Relaxed point defects in Ti5Sb6 (P-31c)

Each is one defect in a periodic cell, named by the atoms that it adds and removes. Nearby atoms may have rearranged, and its site needn't be the most stable one. Unless it was free, the lattice is the bulk crystal's, which may come from another functional.

One interstitial O atom (OSb36Ti30), relaxed in r2SCAN with the lattice free:
67
Lattice="-10.2644 -5.9257 -0.0016 0.0061 -11.8619 -0.0042 -13.6783 -23.7125 12.6429" pbc="T T T"
Ti -6.812 -11.855 0.007
Ti -3.453 -13.868 0.076
Ti -10.213 -13.743 0.073
Ti -6.815 -7.887 0.078
Sb -9.018 -15.804 1.586
Sb -2.304 -11.8 1.575
Sb -9.123 -11.688 1.623
Sb -9.149 -8.018 1.62
Sb -2.325 -7.927 1.596
Sb -5.762 -13.91 1.654
Sb -5.621 -9.879 1.668
Sb -5.742 -5.826 1.654
Sb -2.202 -3.952 1.652
Ti -10.229 -17.83 3.076
Ti -10.215 -13.748 3.089
Ti -13.688 -23.69 3.188
Ti -13.689 -19.756 3.18
Ti -6.846 -19.735 3.187
Ti -6.849 -11.867 3.193
Sb -11.802 -15.765 4.021
Sb -14.782 -25.746 4.74
Sb -11.354 -23.662 4.721
Sb -14.926 -21.734 4.718
Sb -8.084 -21.745 4.695
Sb -11.332 -19.779 4.716
Sb -14.803 -17.682 4.734
Sb -8.017 -17.672 4.723
Sb -7.985 -13.926 4.715
Ti -10.41 -14.065 6.23
Ti -13.668 -23.694 6.331
Ti -6.877 -23.728 6.324
Ti -13.658 -19.73 6.255
Ti -6.869 -19.748 6.255
Ti -10.406 -17.587 6.333
Ti -13.377 -15.819 6.31
O -11.278 -15.842 6.25
Ti -17.14 -21.72 6.424
Ti -10.278 -21.738 6.406
Sb -15.928 -27.606 7.859
Sb -9.192 -23.841 7.913
Sb -15.88 -19.727 7.944
Sb -9.076 -19.691 7.916
Sb -12.483 -25.6 8.049
Sb -16.008 -23.804 7.96
Sb -12.594 -21.652 7.962
Sb -12.66 -17.958 8.096
Sb -9.078 -15.696 8.119
Ti -17.118 -29.615 9.437
Ti -20.522 -35.552 9.49
Ti -17.006 -33.591 9.529
Ti -13.676 -27.651 9.479
Ti -13.717 -23.659 9.519
Ti -10.243 -21.737 9.454
Sb -21.726 -37.534 11.004
Sb -18.19 -35.648 11.012
Sb -21.606 -33.51 11.029
Sb -18.314 -31.588 11
Sb -21.613 -29.72 10.991
Sb -14.809 -29.711 10.999
Sb -18.176 -27.563 10.962
Sb -14.931 -25.666 11.01
Sb -14.728 -33.492 11.092
Ti -20.484 -27.662 12.549
Ti -17.139 -33.576 12.574
Ti -23.902 -29.676 12.634
Ti -17.137 -29.581 12.635
Ti -13.719 -27.649 12.553
